Relaxed point defects in NaAlSiTeSe3 (P1)

Each is one defect in a periodic cell, named by the atoms that it adds and removes. Nearby atoms may have rearranged, and its site needn't be the most stable one. Unless it was free, the lattice is the bulk crystal's, which may come from another functional.

One interstitial Al atom (Al8Na7Se21Si7Te7, charge +2, atomic moments summing to 0.5 μB), relaxed in r2SCAN+rVV10:
50
Lattice="-4.5259 1.7167 -9.777 9.6702 -2.8517 -4.473 -5.837 -10.2716 4.5778" pbc="T T T"
Se 1.189 -2.676 -10.994
Si 3.417 -2.477 -10.583
Te -2.016 0.198 -10.432
Na 0.061 -5.291 -10.1
Se -2.187 -3.253 -8.941
Na -0.223 -10.881 -8.683
Se 4.138 -3.535 -8.573
Al -2.409 -7.51 -8.406
Al -1.268 -1.115 -8.286
Se -0.042 -7.44 -7.975
Al 5.052 -1.32 -8.05
Se -5.269 -0.537 -7.954
Se 1.066 -0.827 -7.836
Se -3.103 -6.392 -6.41
Se 3.067 -6.661 -6.256
Si -7.256 -6.057 -6.277
Al 2.94 -4.109 -6.33
Se -2.071 -0.232 -6.209
Si -0.839 -6.403 -6.115
Te -6.468 -3.666 -6.068
Te 0.129 -4.027 -5.952
Si 0.179 0.089 -5.938
Si 5.369 -6.577 -5.821
Te -1.532 -10.432 -5.67
Te 5.991 -4.162 -5.483
Se -6.618 -6.999 -4.272
Na -3.673 -8.356 -4.132
Se -0.283 -7.334 -4.095
Se 0.928 -0.889 -3.988
Na 2.639 -8.785 -3.92
Al -5.744 -4.812 -3.878
Se 5.86 -7.573 -3.826
Na -1.875 -1.888 -3.665
Al 0.518 -5.149 -3.544
Na 4.159 -1.795 -3.325
Al 6.624 -5.363 -3.211
Se -3.444 -4.633 -3.245
Se 1.549 -11.437 -3.002
Se 2.807 -4.787 -2.965
Se -0.439 -4.118 -1.616
Se -1.594 -10.651 -1.443
Se 4.692 -10.8 -1.347
Si 0.663 -10.461 -1.131
Te -4.892 -7.789 -1.107
Si 1.786 -3.87 -1.103
Te 1.431 -8.064 -0.883
Na -0.718 -6.055 0.715
Se 1.285 -11.419 0.871
Al -4.147 -8.946 1.11
Se -1.814 -8.748 1.642

One interstitial Si atom (Al7Na7Se21Si8Te7, charge +4), relaxed in r2SCAN+rVV10:
50
Lattice="-4.5259 1.7167 -9.777 9.6702 -2.8517 -4.473 -5.837 -10.2716 4.5778" pbc="T T T"
Se 1.181 -2.625 -11.071
Si 3.391 -2.336 -10.618
Se -1.947 -3.215 -8.854
Se 4.087 -3.431 -8.767
Na 1.129 -4.573 -8.721
Al -2.407 -7.524 -8.525
Na -4.83 -4.863 -8.517
Al -1.475 -0.918 -8.293
Se -0.067 -7.241 -7.966
Se 0.832 -0.545 -8.027
Se -5.288 -1.032 -7.877
Na 0.572 -10.233 -7.824
Se -3.243 -6.541 -6.48
Se -2.266 0.157 -6.354
Se 3.264 -6.376 -6.298
Si -7.309 -6.27 -6.188
Si -1.007 -6.268 -6.122
Te -6.59 -3.84 -6.044
Te -1.71 -10.282 -5.85
Si 5.469 -6.671 -5.888
Te -0.242 -3.856 -5.828
Te 6.696 -4.321 -5.5
Na -2.991 -2.304 -4.918
Se -6.435 -7.065 -4.206
Se -0.334 -7.242 -4.128
Se 0.633 -0.875 -4.128
Na 2.576 -8.579 -4.045
Na -3.48 -8.156 -3.867
Se 5.776 -7.716 -3.873
Na 3.707 -1.719 -3.871
Al -5.748 -4.808 -3.777
Al -0.833 -11.486 -3.651
Al 0.471 -5.057 -3.693
Se -3.371 -4.756 -3.293
Se 1.466 -11.3 -3.115
Al 6.482 -5.647 -3.07
Se 2.754 -4.724 -3.043
Se -1.715 -10.433 -1.707
Si -5.802 -9.998 -1.446
Si 0.54 -10.301 -1.271
Se -0.435 -4.563 -1.259
Se 4.634 -11.147 -1.095
Si 1.877 -4.136 -1.057
Te 1.508 -7.985 -0.967
Te -4.924 -7.711 -0.977
Te 1.783 -1.543 -0.794
Si -0.643 -2.36 -0.406
Se 1.092 -11.337 0.702
Al -4.306 -9.03 1.193
Se -1.947 -9.028 1.733

Se in place of one Na atom (Al7Na6Se22Si7Te7, charge +1), loosely relaxed in r2SCAN+rVV10:
49
Lattice="-4.5259 1.7167 -9.777 9.6702 -2.8517 -4.473 -5.837 -10.2716 4.5778" pbc="T T T"
Se 1.316 -2.608 -11.015
Si 3.554 -2.31 -10.643
Te -2.177 0.27 -10.367
Se -4.392 1.557 -9.684
Se -2.222 -3.163 -8.824
Se 4.191 -3.423 -8.744
Na 1.277 -4.543 -8.619
Al -2.279 -7.534 -8.451
Al -1.4 -1.028 -8.143
Se -5.223 -0.452 -8.109
Se 0.011 -7.228 -7.876
Se 0.959 -0.744 -7.878
Se -3.208 -6.534 -6.475
Se 2.986 -6.691 -6.249
Si -7.192 -6.21 -6.156
Se -2.104 0.003 -6.148
Si -0.98 -6.297 -6.045
Te -6.53 -3.787 -6.035
Te -1.403 -10.283 -5.775
Si 5.219 -6.514 -5.817
Te -0.223 -3.914 -5.738
Te 5.962 -4.131 -5.525
Na 3.536 -2.352 -4.33
Na 2.399 -8.752 -4.214
Se -6.551 -7.098 -4.169
Na -3.521 -8.335 -4.09
Se -0.401 -7.261 -4.022
Se 0.849 -0.927 -4.015
Se 5.788 -7.486 -3.814
Al -5.797 -4.858 -3.76
Na -2.144 -1.914 -3.82
Al -0.763 -11.525 -3.58
Al 0.392 -5.068 -3.482
Al 6.59 -5.298 -3.29
Se -3.495 -4.584 -3.214
Se 1.578 -11.396 -3.058
Se 2.692 -4.741 -2.851
Se -1.528 -10.498 -1.552
Se -0.558 -4.154 -1.459
Si -5.668 -10.099 -1.357
Se 4.707 -11.081 -1.198
Si 0.736 -10.407 -1.178
Te -4.786 -7.765 -1.004
Si 1.644 -3.912 -1.008
Te 1.604 -8.064 -0.916
Se 1.4 -11.449 0.779
Na -0.675 -6.265 0.766
Al -4.106 -9.052 1.151
Se -1.799 -8.899 1.732

Se in place of one Na atom (Al7Na6Se22Si7Te7, charge -1), relaxed in r2SCAN+rVV10:
49
Lattice="-4.5259 1.7167 -9.777 9.6702 -2.8517 -4.473 -5.837 -10.2716 4.5778" pbc="T T T"
Se 4.951 -1.663 -13.767
Se 1.436 -2.692 -11.014
Te -1.518 0.08 -10.786
Si 3.673 -2.49 -10.559
Se -1.991 -3.181 -8.939
Na 0.974 -4.566 -8.744
Se 4.227 -3.477 -8.559
Al -1.135 -0.981 -8.451
Al -2.549 -7.39 -8.397
Se -5.069 -0.737 -7.998
Se -0.203 -7.245 -7.905
Se 1.168 -0.76 -7.829
Se -2.025 -0.038 -6.433
Se -3.31 -6.409 -6.347
Se 3.01 -6.666 -6.229
Si -7.394 -6.126 -6.143
Si -1.053 -6.258 -6.039
Te -1.31 -10.429 -5.863
Te -6.631 -3.709 -5.939
Si 5.258 -6.496 -5.802
Te -0.194 -3.915 -5.741
Te 6.29 -4.221 -5.461
Se -6.638 -7.047 -4.188
Na 2.467 -8.686 -4.108
Na -3.484 -8.376 -4.062
Se -0.427 -7.277 -4.062
Na 4.035 -2.286 -3.957
Na -2.292 -1.88 -4.05
Se 0.749 -0.876 -3.977
Se 5.788 -7.596 -3.833
Al -5.806 -4.861 -3.744
Al -0.828 -11.499 -3.548
Al 0.493 -5.114 -3.522
Al 6.733 -5.472 -3.228
Se -3.488 -4.583 -3.211
Se 2.829 -4.954 -3.051
Se 1.477 -11.257 -2.939
Se -1.724 -10.489 -1.567
Se -0.269 -4.056 -1.527
Si -5.644 -10.129 -1.384
Si 2.005 -3.913 -1.176
Se 4.569 -11.03 -1.141
Si 0.507 -10.262 -1.106
Te -4.881 -7.76 -1.003
Te 1.362 -7.909 -0.868
Na -0.979 -6.091 0.6
Se 0.996 -11.21 0.892
Al -4.276 -8.977 1.245
Se -1.944 -8.691 1.716

Se in place of one Al atom (Al6Na7Se22Si7Te7, charge +1), relaxed in r2SCAN+rVV10:
49
Lattice="-4.5259 1.7167 -9.777 9.6702 -2.8517 -4.473 -5.837 -10.2716 4.5778" pbc="T T T"
Se 1.326 -2.669 -10.938
Si 3.588 -2.528 -10.569
Te -2.06 0.225 -10.609
Na -0.479 -11.062 -8.977
Se -2.176 -3.205 -8.98
Na 1.009 -4.446 -8.614
Se 4.177 -3.507 -8.577
Al -2.445 -7.471 -8.418
Al -1.342 -1.02 -8.411
Al 5.065 -1.32 -8.138
Se -0.117 -7.222 -7.907
Se 1.004 -0.833 -7.94
Se -5.19 -0.727 -7.93
Se -3.307 -6.566 -6.376
Se -2.113 -0.043 -6.371
Si -7.369 -6.187 -6.348
Se 3.12 -6.697 -6.096
Si 0.136 0.147 -6.071
Si -1.063 -6.302 -6.035
Te -1.379 -10.445 -5.826
Te -0.342 -3.904 -5.787
Te -6.413 -3.898 -5.74
Si 5.384 -6.52 -5.64
Te 6.056 -4.148 -5.355
Se -6.911 -7.439 -4.508
Na -3.353 -8.561 -4.093
Se -0.382 -7.277 -4.066
Se 0.798 -0.801 -4.083
Na -2.228 -1.767 -3.88
Na 2.772 -8.69 -3.797
Na 3.892 -2.068 -3.752
Se 5.876 -7.584 -3.667
Se -5.768 -5.226 -3.568
Al 0.394 -5.059 -3.58
Al 6.689 -5.386 -3.143
Se 1.546 -11.381 -3.015
Se 2.718 -4.845 -3.046
Se -3.27 -4.576 -2.997
Se -1.631 -10.569 -1.579
Se -0.496 -3.964 -1.635
Se 4.599 -10.738 -1.472
Te -4.869 -7.747 -1.281
Si 0.615 -10.379 -1.173
Si 1.777 -3.905 -1.179
Te 1.438 -8.016 -0.893
Na -0.734 -5.972 0.587
Se 1.203 -11.365 0.828
Al -4.221 -8.876 0.986
Se -1.891 -8.64 1.501

Se in place of one Si atom (Al7Na7Se22Si6Te7, charge +2), relaxed in r2SCAN+rVV10:
49
Lattice="-4.5259 1.7167 -9.777 9.6702 -2.8517 -4.473 -5.837 -10.2716 4.5778" pbc="T T T"
Se 1.424 -2.409 -10.887
Si 3.676 -2.371 -10.544
Te -2.044 0.12 -10.542
Na -0.399 -11.118 -9.049
Se -2.079 -3.188 -8.735
Se 4.212 -3.434 -8.575
Al -2.389 -7.495 -8.429
Na 0.956 -3.979 -8.406
Al -1.249 -0.976 -8.327
Se -5.088 -0.549 -7.892
Se -0.053 -6.966 -7.811
Se 1.106 -0.797 -7.819
Te -5.967 -3.963 -6.665
Se 2.563 -6.616 -6.58
Se -3.293 -6.561 -6.413
Si -7.075 -6.317 -6.413
Se -2.003 0.199 -6.365
Si -1.098 -6.179 -5.909
Te -1.317 -10.285 -5.713
Se 4.91 -6.614 -5.682
Te -0.5 -3.797 -5.476
Na 1.834 -9.472 -5.339
Te 5.943 -4.305 -5.162
Se -6.499 -7.004 -4.321
Na -3.53 -8.474 -4.133
Se -0.454 -7.256 -3.984
Al -5.976 -4.698 -3.995
Se 0.733 -0.839 -3.99
Na -2.402 -1.484 -3.882
Na 3.787 -2.098 -3.68
Al -0.724 -11.551 -3.493
Al 0.37 -5.069 -3.361
Se -3.707 -4.306 -3.281
Se 1.626 -11.49 -3.009
Al 6.777 -5.452 -2.906
Se 2.689 -4.866 -2.86
Se 6.126 -7.737 -2.628
Se -1.475 -10.513 -1.493
Si -5.595 -10.055 -1.392
Se 4.874 -10.756 -1.309
Se -0.503 -4.255 -1.283
Si 0.802 -10.414 -1.165
Te -4.711 -7.677 -1.076
Te 1.725 -8.095 -0.954
Si 1.755 -4.002 -0.942
Na -1.292 -7.024 -0.499
Se 1.375 -11.449 0.817
Al -4.177 -8.992 1.134
Se -1.805 -9.164 1.551

Se in place of one Si atom (Al7Na7Se22Si6Te7, charge +1, atomic moments summing to 0.6 μB), relaxed in r2SCAN+rVV10:
49
Lattice="-4.5259 1.7167 -9.777 9.6702 -2.8517 -4.473 -5.837 -10.2716 4.5778" pbc="T T T"
Se 1.44 -2.628 -10.905
Si 3.683 -2.447 -10.552
Te -1.913 0.142 -10.548
Na -0.3 -11.023 -8.984
Se -2.036 -3.22 -8.829
Se 4.254 -3.495 -8.58
Al -2.432 -7.487 -8.392
Na 1.106 -4.277 -8.443
Al -1.197 -1.039 -8.34
Al 5.066 -1.314 -8.037
Se -5.035 -0.516 -7.933
Se -0.09 -7.164 -7.79
Se 1.142 -0.84 -7.805
Se 2.614 -6.666 -6.418
Se -3.305 -6.537 -6.375
Si -7.217 -6.125 -6.355
Se -1.998 0.063 -6.36
Te -6.231 -3.791 -6.326
Si -1.089 -6.262 -5.919
Te -1.398 -10.334 -5.674
Se 5.069 -6.565 -5.612
Te -0.391 -3.879 -5.593
Te 6.092 -4.151 -5.256
Na 1.772 -9.295 -5.13
Se -6.667 -7.011 -4.311
Na -3.691 -8.466 -4.177
Se 0.779 -0.853 -3.974
Se -0.468 -7.258 -3.939
Al -6.002 -4.757 -3.855
Na -2.336 -1.663 -3.916
Na 3.896 -2.096 -3.674
Al 0.449 -5.075 -3.43
Se 6.117 -7.657 -3.343
Se -3.683 -4.439 -3.268
Al 6.849 -5.421 -3.069
Se 1.578 -11.447 -2.995
Se 2.767 -4.872 -2.924
Se -1.535 -10.544 -1.463
Si -5.594 -10.108 -1.385
Se -0.405 -4.13 -1.406
Se 4.723 -10.721 -1.347
Si 0.733 -10.395 -1.142
Te -4.794 -7.715 -1.099
Si 1.851 -3.965 -1.023
Te 1.598 -8.061 -0.892
Na -1.337 -6.669 -0.238
Se 1.332 -11.446 0.828
Al -4.213 -8.959 1.141
Se -1.859 -8.943 1.608

Te in place of one Na atom (Al7Na6Se21Si7Te8, charge +1), loosely relaxed in r2SCAN+rVV10:
49
Lattice="-4.5259 1.7167 -9.777 9.6702 -2.8517 -4.473 -5.837 -10.2716 4.5778" pbc="T T T"
Se 1.297 -2.612 -10.988
Si 3.54 -2.35 -10.609
Te -2.047 0.226 -10.439
Te -4.491 1.684 -9.719
Se -2.209 -3.178 -8.839
Se 4.173 -3.448 -8.698
Na 1.22 -4.542 -8.63
Al -2.284 -7.511 -8.433
Al -1.36 -1.039 -8.192
Se -5.256 -0.511 -8.067
Se 0.005 -7.247 -7.866
Se 0.994 -0.785 -7.862
Se -3.211 -6.538 -6.454
Se 2.973 -6.719 -6.24
Si -7.177 -6.13 -6.201
Se -2.097 -0.021 -6.191
Si -0.978 -6.309 -6.028
Te -6.462 -3.731 -6.023
Te -1.408 -10.319 -5.756
Si 5.201 -6.545 -5.789
Te -0.228 -3.926 -5.729
Te 5.933 -4.163 -5.488
Se -6.589 -7.068 -4.223
Na 3.546 -2.352 -4.242
Na 2.468 -8.74 -4.141
Na -3.52 -8.373 -4.091
Se -0.404 -7.284 -4.014
Se 0.853 -0.892 -4.004
Se 5.764 -7.524 -3.785
Al -5.791 -4.859 -3.755
Na -2.176 -1.916 -3.826
Al -0.774 -11.554 -3.56
Al 0.395 -5.09 -3.481
Al 6.558 -5.335 -3.251
Se -3.492 -4.602 -3.18
Se 1.572 -11.417 -3.048
Se 2.702 -4.808 -2.876
Se -1.536 -10.524 -1.531
Se -0.522 -4.123 -1.471
Si -5.667 -10.115 -1.372
Se 4.725 -10.902 -1.317
Si 0.723 -10.412 -1.187
Te -4.797 -7.769 -1.078
Si 1.694 -3.918 -1.036
Te 1.584 -8.07 -0.904
Se 1.377 -11.439 0.807
Na -0.678 -6.175 0.761
Al -4.088 -9.003 1.091
Se -1.788 -8.822 1.687

Te in place of one Na atom (Al7Na6Se21Si7Te8, charge -1), relaxed in r2SCAN+rVV10:
49
Lattice="-4.5259 1.7167 -9.777 9.6702 -2.8517 -4.473 -5.837 -10.2716 4.5778" pbc="T T T"
Se 1.471 -2.706 -11.016
Te -1.356 0.004 -10.861
Si 3.711 -2.513 -10.59
Te -4.569 1.41 -9.5
Se -1.98 -3.198 -8.968
Na 1.045 -4.536 -8.672
Se 4.267 -3.484 -8.575
Al -1.111 -1.005 -8.48
Al -2.609 -7.381 -8.372
Se -5.066 -0.768 -8.005
Se -0.258 -7.24 -7.906
Se 1.182 -0.803 -7.824
Se -2.019 -0.059 -6.472
Se -3.349 -6.415 -6.305
Se 2.991 -6.705 -6.197
Si -7.409 -6.116 -6.12
Si -1.088 -6.267 -6.026
Si 0.194 0.124 -5.972
Te -1.28 -10.441 -5.872
Te -6.669 -3.712 -5.895
Si 5.247 -6.51 -5.794
Te -0.225 -3.922 -5.732
Te 6.271 -4.226 -5.479
Se -6.689 -7.065 -4.176
Na -3.435 -8.449 -4.055
Se -0.448 -7.291 -4.058
Na 3.916 -2.374 -4.112
Na -2.3 -1.897 -4.057
Na 2.541 -8.62 -3.952
Se 0.745 -0.879 -3.973
Se 5.823 -7.598 -3.832
Al -5.828 -4.889 -3.717
Al -0.82 -11.499 -3.551
Al 0.473 -5.132 -3.52
Al 6.758 -5.463 -3.241
Se -3.508 -4.594 -3.209
Se 2.822 -5.019 -3.083
Se 1.468 -11.235 -2.892
Se -1.764 -10.488 -1.589
Se -0.239 -4.026 -1.536
Se 4.526 -10.984 -1.175
Si 2.042 -3.934 -1.215
Si 0.45 -10.25 -1.076
Te -4.899 -7.771 -1.029
Te 1.301 -7.897 -0.84
Na -0.819 -5.938 0.786
Se 0.845 -11.161 0.956
Al -4.278 -8.973 1.213
Se -1.97 -8.633 1.72

Te in place of one Al atom (Al6Na7Se21Si7Te8, charge +1), loosely relaxed in r2SCAN+rVV10:
49
Lattice="-4.5259 1.7167 -9.777 9.6702 -2.8517 -4.473 -5.837 -10.2716 4.5778" pbc="T T T"
Se 1.362 -2.653 -10.941
Te -2.037 0.154 -10.67
Si 3.624 -2.519 -10.575
Na -0.501 -11.091 -9.053
Se -2.137 -3.238 -8.953
Na 0.978 -4.427 -8.612
Se 4.2 -3.506 -8.584
Al -2.464 -7.462 -8.401
Al -1.324 -1.034 -8.444
Al 5.068 -1.313 -8.139
Se 1.021 -0.851 -7.959
Se -0.137 -7.205 -7.891
Se -5.149 -0.708 -7.937
Se -3.33 -6.552 -6.358
Si -7.425 -6.165 -6.38
Se -2.104 -0.015 -6.425
Si 0.138 0.142 -6.108
Si -1.082 -6.3 -6.009
Se 3.11 -6.57 -5.947
Te -1.33 -10.443 -5.841
Te -6.502 -3.849 -5.824
Te -0.343 -3.912 -5.747
Si 5.397 -6.46 -5.61
Te 6.13 -4.107 -5.346
Se -7.044 -7.5 -4.578
Na -3.336 -8.615 -4.148
Se -0.414 -7.298 -4.052
Se 0.777 -0.795 -4.108
Na -2.26 -1.731 -3.94
Na 3.906 -2.151 -3.777
Na 2.867 -8.617 -3.664
Se 5.917 -7.562 -3.664
Al 0.398 -5.099 -3.552
Te -5.816 -5.278 -3.508
Al 6.732 -5.368 -3.139
Se 1.543 -11.35 -3.017
Se 2.73 -4.926 -3.035
Se -3.245 -4.512 -2.969
Se -1.64 -10.593 -1.569
Se -0.458 -4.021 -1.591
Se 4.544 -10.723 -1.525
Te -4.829 -7.76 -1.333
Si 0.602 -10.38 -1.162
Si 1.807 -3.967 -1.168
Te 1.391 -8.011 -0.863
Na -0.747 -5.96 0.656
Se 1.2 -11.359 0.842
Al -4.238 -8.883 0.969
Se -1.919 -8.64 1.491

Te in place of one Si atom (Al7Na7Se21Si6Te8, charge +2), relaxed in r2SCAN+rVV10:
49
Lattice="-4.5259 1.7167 -9.777 9.6702 -2.8517 -4.473 -5.837 -10.2716 4.5778" pbc="T T T"
Se 1.426 -2.507 -10.901
Te -1.996 0.147 -10.566
Si 3.678 -2.403 -10.543
Na -0.359 -11.021 -9.021
Se -2.093 -3.197 -8.822
Se 4.201 -3.5 -8.586
Al -2.4 -7.48 -8.47
Na 0.997 -4.054 -8.427
Al -1.254 -0.994 -8.345
Al 5.082 -1.341 -8.049
Se -0.092 -7.032 -7.855
Se -5.038 -0.497 -7.917
Se 1.097 -0.797 -7.836
Se 2.543 -6.686 -6.452
Se -3.324 -6.542 -6.459
Te -6.041 -3.874 -6.48
Si -7.153 -6.251 -6.397
Se -2.026 0.118 -6.362
Si -1.121 -6.196 -5.962
Te -1.355 -10.317 -5.68
Te 4.998 -6.739 -5.568
Te -0.439 -3.821 -5.582
Te 6.061 -4.241 -5.212
Na 1.759 -9.446 -5.15
Se -6.655 -7.041 -4.319
Na -3.581 -8.44 -4.149
Se -0.519 -7.236 -4.005
Se 0.756 -0.822 -3.991
Al -6.086 -4.787 -3.882
Na -2.362 -1.616 -3.934
Na 3.812 -2.069 -3.691
Al 0.37 -5.073 -3.432
Se -3.744 -4.468 -3.404
Se 1.597 -11.551 -2.978
Al 6.852 -5.42 -2.958
Se 2.695 -4.855 -2.933
Se 6.245 -7.746 -2.805
Se -1.524 -10.566 -1.491
Se 4.803 -10.73 -1.357
Si -5.619 -10.079 -1.401
Se -0.481 -4.151 -1.392
Si 0.745 -10.442 -1.163
Te -4.751 -7.701 -1.127
Te 1.689 -8.123 -1.018
Si 1.782 -3.956 -1.022
Na -0.84 -6.576 0.157
Se 1.342 -11.428 0.837
Al -4.178 -8.951 1.092
Se -1.812 -9.021 1.559

Te in place of one Si atom (Al7Na7Se21Si6Te8, charge +1, atomic moments summing to 0.6 μB), relaxed in r2SCAN+rVV10:
49
Lattice="-4.5259 1.7167 -9.777 9.6702 -2.8517 -4.473 -5.837 -10.2716 4.5778" pbc="T T T"
Se 1.435 -2.599 -10.891
Te -1.924 0.145 -10.57
Si 3.683 -2.452 -10.54
Na -0.303 -10.999 -8.949
Se -2.068 -3.221 -8.885
Se 4.246 -3.5 -8.569
Na 1.121 -4.354 -8.511
Al -2.466 -7.462 -8.444
Al -1.225 -1.038 -8.356
Al 5.053 -1.312 -8.044
Se -0.135 -7.18 -7.879
Se -5.033 -0.528 -7.919
Se 1.11 -0.823 -7.821
Se 2.537 -6.746 -6.477
Se -3.32 -6.523 -6.413
Se -2.035 0.024 -6.358
Si -7.239 -6.131 -6.336
Te -6.264 -3.787 -6.203
Si -1.092 -6.268 -5.99
Te -1.404 -10.337 -5.691
Te -0.356 -3.894 -5.658
Te 5.058 -6.61 -5.549
Na 1.751 -9.365 -5.168
Te 6.175 -4.069 -5.235
Se -6.683 -7.091 -4.321
Na -3.606 -8.407 -4.103
Se -0.478 -7.277 -4.016
Se 0.767 -0.843 -3.979
Na -2.353 -1.736 -3.941
Al -5.97 -4.869 -3.835
Na 3.89 -2.077 -3.707
Al 0.433 -5.108 -3.485
Se 6.129 -7.652 -3.259
Se -3.636 -4.562 -3.324
Se 1.558 -11.443 -2.996
Al 6.85 -5.391 -3.042
Se 2.753 -4.856 -2.978
Se -1.575 -10.532 -1.491
Se -0.42 -4.137 -1.469
Si -5.63 -10.109 -1.39
Se 4.704 -10.735 -1.346
Si 0.688 -10.38 -1.162
Te -4.826 -7.723 -1.105
Si 1.833 -3.946 -1.08
Te 1.575 -8.052 -0.955
Na -0.816 -6.328 0.454
Se 1.285 -11.413 0.819
Al -4.22 -8.941 1.128
Se -1.867 -8.885 1.595

Na in place of one Se atom (Al7Na8Se20Si7Te7, charge +1), relaxed in r2SCAN+rVV10:
49
Lattice="-4.5259 1.7167 -9.777 9.6702 -2.8517 -4.473 -5.837 -10.2716 4.5778" pbc="T T T"
Se 1.34 -2.739 -11.221
Si 3.571 -2.495 -10.801
Te -1.875 0.151 -10.679
Te 3.118 -6.453 -10.153
Se -1.883 -3.232 -9.013
Se 4.18 -3.397 -8.773
Na 0.044 -11.024 -8.696
Na 1.079 -4.393 -8.576
Al -2.535 -7.427 -8.448
Al -1.186 -1.014 -8.423
Se -5.17 -0.64 -8.182
Na -4.487 -3.906 -7.952
Se -0.243 -7.146 -7.866
Se 1.143 -0.776 -7.931
Se -3.435 -6.447 -6.434
Se -2.021 -0.016 -6.422
Si -7.34 -5.934 -6.179
Te -1.488 -10.372 -5.957
Se 2.683 -6.748 -5.977
Si 5.022 -6.708 -6.048
Si -1.198 -6.242 -5.992
Na -4.535 -9.127 -5.692
Te 5.915 -4.323 -5.699
Te -0.486 -3.851 -5.651
Se -6.678 -7.026 -4.253
Na 3.691 -2.326 -4.23
Se 0.887 -0.772 -4.075
Se -0.592 -7.242 -4.015
Na -2.015 -1.501 -3.782
Al -0.836 -11.466 -3.677
Na 2.93 -8.574 -3.647
Al 6.701 -5.453 -3.477
Al 0.406 -5.106 -3.547
Al -5.956 -4.856 -3.429
Se 1.488 -11.282 -3.087
Se 2.747 -4.909 -3.076
Se -1.677 -10.477 -1.653
Si -5.602 -10.072 -1.495
Se -0.363 -4.162 -1.461
Se 4.611 -10.769 -1.271
Si 0.561 -10.346 -1.212
Na -1.84 -7 -1.25
Si 1.897 -3.962 -1.185
Te -4.903 -7.694 -1.129
Te 1.342 -7.966 -0.909
Se -3.769 -4.8 0.399
Se 1.136 -11.337 0.777
Al -4.226 -8.827 1.146
Se -1.898 -8.497 1.662

Na in place of one Se atom (Al7Na8Se20Si7Te7, charge +3), relaxed in r2SCAN+rVV10:
49
Lattice="-4.5259 1.7167 -9.777 9.6702 -2.8517 -4.473 -5.837 -10.2716 4.5778" pbc="T T T"
Se 1.496 -2.399 -11.14
Si 3.761 -2.413 -10.783
Te -1.843 0.115 -10.721
Te 3.055 -6.46 -10.201
Na -0.261 -11.13 -9.125
Se -1.749 -3.282 -9.044
Se 4.255 -3.404 -8.769
Al -2.385 -7.512 -8.539
Na 1.214 -3.966 -8.549
Al -1.086 -1.018 -8.466
Se -5.105 -0.708 -8.145
Al 2.379 -7.687 -8.033
Se 1.241 -0.792 -7.961
Se -0.093 -6.927 -7.932
Na -4.317 -4.079 -7.857
Se -3.326 -6.61 -6.519
Se -1.941 0.039 -6.522
Si -7.438 -5.947 -6.294
Te -1.14 -10.356 -5.983
Si -1.153 -6.227 -5.955
Na -4.306 -9.469 -5.918
Se 2.566 -6.908 -5.8
Te -0.568 -3.822 -5.608
Te 5.844 -4.225 -5.546
Si 4.408 -6.081 -4.823
Se -7.094 -7.062 -4.297
Na 3.669 -2.007 -4.109
Se 0.862 -0.762 -4.129
Se -0.517 -7.288 -4.049
Na -2.31 -1.518 -3.996
Al -0.745 -11.487 -3.671
Na 2.918 -9.067 -3.71
Al 0.383 -5.126 -3.574
Se 5.609 -7.435 -3.537
Al 6.764 -5.311 -3.29
Se 2.755 -4.731 -3.273
Se 1.56 -11.562 -3.016
Se -1.546 -10.434 -1.667
Si -5.531 -10.043 -1.555
Se 4.545 -10.727 -1.499
Se -0.253 -4.299 -1.418
Te -4.781 -7.649 -1.288
Na -1.667 -7.353 -1.308
Si 0.7 -10.43 -1.225
Si 1.989 -4.001 -1.151
Te 1.542 -8.052 -1
Se 1.3 -11.412 0.777
Al -4.193 -8.827 0.992
Se -1.872 -8.536 1.638

Na in place of one Se atom (Al7Na8Se20Si7Te7, charge -1), relaxed in r2SCAN+rVV10:
49
Lattice="-4.5259 1.7167 -9.777 9.6702 -2.8517 -4.473 -5.837 -10.2716 4.5778" pbc="T T T"
Se 1.389 -2.764 -10.947
Si 3.638 -2.475 -10.728
Te -1.999 0.233 -10.526
Se 4.363 -3.479 -8.777
Se -2.057 -3.17 -8.849
Al -2.418 -7.511 -8.402
Na 1.707 -4.884 -8.44
Al -1.215 -0.992 -8.37
Se -5.184 -0.488 -8.184
Se -0.07 -7.35 -7.936
Se 1.111 -0.747 -7.873
Na 1.694 -10.126 -7.344
Se -3.169 -6.495 -6.371
Se -2.023 0.093 -6.383
Se 3.119 -7.056 -6.279
Si -0.912 -6.331 -6.052
Te -1.426 -10.367 -5.858
Si 5.3 -6.656 -5.879
Te -6.417 -3.925 -5.894
Si -7.52 -6.299 -5.841
Te -0.074 -3.959 -5.801
Te 5.89 -4.191 -5.479
Na 9.024 -2.923 -5.233
Na -2.431 -1.994 -4.215
Se -0.259 -7.297 -4.068
Se 0.735 -0.798 -3.987
Na -3.319 -8.232 -3.919
Al -5.529 -5.543 -3.87
Se 5.952 -7.574 -3.839
Al -0.813 -11.524 -3.597
Na 3.862 -1.8 -3.616
Na 3.103 -8.497 -3.495
Al 0.514 -5.08 -3.506
Al 6.663 -5.373 -3.264
Se -3.258 -4.606 -3.194
Se 1.491 -11.231 -3.053
Se 2.818 -4.774 -2.937
Se -1.688 -10.521 -1.603
Se 4.4 -10.628 -1.492
Se -0.378 -4.154 -1.487
Si -5.593 -10.05 -1.407
Si 0.549 -10.301 -1.178
Te -4.753 -7.707 -1.121
Si 1.851 -3.901 -1.046
Te 1.331 -7.947 -0.775
Se 1.129 -11.359 0.795
Na -0.951 -6.17 0.93
Al -4.202 -8.852 1.19
Se -1.949 -8.875 1.887
